Relaxed structures: Zn0.1875Cd0.8125Te/Zn0.25Cd0.5625Mg0.1875Te on Zn0.125Cd0.875Te(001)

Each layer is strained to the substrate's lattice, and an alloy is one quasirandom cell.

Bulk Zn0.25Cd0.5625Mg0.1875Te, strained in its (001) plane (9 Cd, 3 Mg, 16 Te and 4 Zn atoms), relaxed in r2SCAN+rVV10:
32
Lattice="9.1542 0 0 0 9.1542 0 0 0 12.6106" pbc="T T T"
Cd 4.6 0.062 0.835
Zn 9.124 0.077 0.832
Cd 4.61 4.52 0.829
Mg 9.148 4.534 0.806
Te 2.183 0.112 2.338
Te 6.967 0.075 2.4
Te 2.269 4.466 2.403
Te 6.908 4.492 2.453
Zn 2.263 2.267 3.892
Zn 6.891 2.267 3.899
Cd 2.25 6.885 3.907
Mg 6.866 6.866 3.914
Te 0.003 2.317 5.349
Te 4.578 2.278 5.291
Te 9.102 6.837 5.541
Te 4.594 6.864 5.49
Cd 4.604 0.065 7.044
Cd 9.126 0.066 7.045
Cd 4.615 4.503 7.067
Mg 9.151 4.52 7.068
Te 2.286 0.009 8.64
Te 6.867 0.103 8.736
Te 6.914 4.457 8.744
Te 2.268 4.576 8.655
Cd 2.251 2.28 10.287
Zn 6.892 2.265 10.263
Cd 2.249 6.885 10.294
Cd 6.9 6.867 10.275
Te 4.683 2.289 11.73
Te 9.041 2.212 11.85
Te 4.579 6.868 11.882
Te 9.148 6.967 12.008

A superlattice of the two layers (32 Cd, 5 Mg, 48 Te and 11 Zn atoms), relaxed in r2SCAN:
96
Lattice="9.1542 0 0 0 9.1542 0 0 0 38.1372" pbc="T T T"
Cd 0.003 4.538 0.716
Cd 4.574 4.527 0.726
Zn 0.004 0.036 0.758
Cd 4.575 0.04 0.773
Te 2.169 0.023 2.293
Te 6.987 0.026 2.292
Te 2.277 4.561 2.37
Te 6.877 4.559 2.368
Cd 2.211 2.269 4.009
Cd 6.941 2.27 4.01
Cd 2.213 6.89 3.969
Cd 6.941 6.89 3.965
Te 4.576 2.282 5.546
Te 4.578 6.875 5.517
Te 9.153 6.866 5.74
Te -0.001 2.29 5.768
Zn -0.001 4.585 7.184
Cd 4.577 4.586 7.175
Zn -0.001 9.148 7.174
Cd 4.577 9.147 7.173
Te 2.183 0 8.684
Te 6.971 0 8.685
Te 2.176 4.578 8.709
Te 6.977 4.578 8.709
Cd 2.226 2.276 10.357
Cd 6.929 2.276 10.358
Cd 2.226 6.879 10.352
Cd 6.928 6.879 10.353
Te 4.577 2.302 11.933
Te 4.577 6.855 11.919
Te 0 2.189 12.098
Te 0 6.966 12.083
Cd 0 4.585 13.612
Cd 4.577 4.586 13.605
Zn 0.001 9.147 13.601
Cd 4.578 9.148 13.569
Te 2.188 9.136 15.111
Te 6.967 9.135 15.11
Te 2.282 4.599 15.261
Te 6.872 4.601 15.259
Cd 2.235 2.238 16.804
Cd 6.917 2.239 16.8
Cd 2.232 6.922 16.877
Cd 6.92 6.922 16.878
Te 4.577 2.261 18.37
Te 9.152 2.208 18.528
Te 4.576 6.89 18.46
Te 0 6.979 18.624
Cd 4.585 4.537 20.033
Mg 9.153 4.557 20.046
Cd 4.583 0.038 20.09
Zn 9.145 0.066 20.097
Te 2.186 0.088 21.619
Te 6.966 0.074 21.632
Te 2.267 4.475 21.65
Te 6.893 4.493 21.661
Zn 2.263 2.27 23.139
Zn 6.89 2.272 23.133
Mg 6.878 6.863 23.139
Cd 2.256 6.867 23.185
Te 4.582 2.274 24.535
Te 9.151 2.318 24.593
Te 4.619 6.859 24.734
Te 9.091 6.827 24.792
Cd 4.611 0.059 26.293
Cd 9.125 0.062 26.294
Cd 4.616 4.499 26.311
Mg 9.137 4.514 26.315
Te 2.29 0.002 27.89
Te 2.261 4.572 27.888
Te 6.869 0.099 27.993
Te 6.911 4.452 27.991
Cd 2.254 2.282 29.534
Zn 6.891 2.267 29.518
Cd 2.253 6.871 29.545
Cd 6.899 6.857 29.53
Te 4.684 2.304 30.989
Te 9.042 2.225 31.097
Te 4.58 6.845 31.145
Te 9.15 6.954 31.259
Cd 4.605 0.059 32.681
Zn 9.124 0.079 32.675
Cd 4.612 4.513 32.742
Mg 9.13 4.533 32.682
Te 2.185 0.129 34.168
Te 6.969 0.084 34.246
Te 2.241 4.454 34.291
Te 6.926 4.491 34.37
Cd 2.234 6.909 35.734
Zn 2.247 2.249 35.783
Zn 6.906 2.247 35.804
Mg 6.898 6.9 35.781
Te 4.571 2.259 37.158
Te 0.007 2.175 37.282
Te 4.585 6.88 37.297
Te 9.129 6.985 37.42
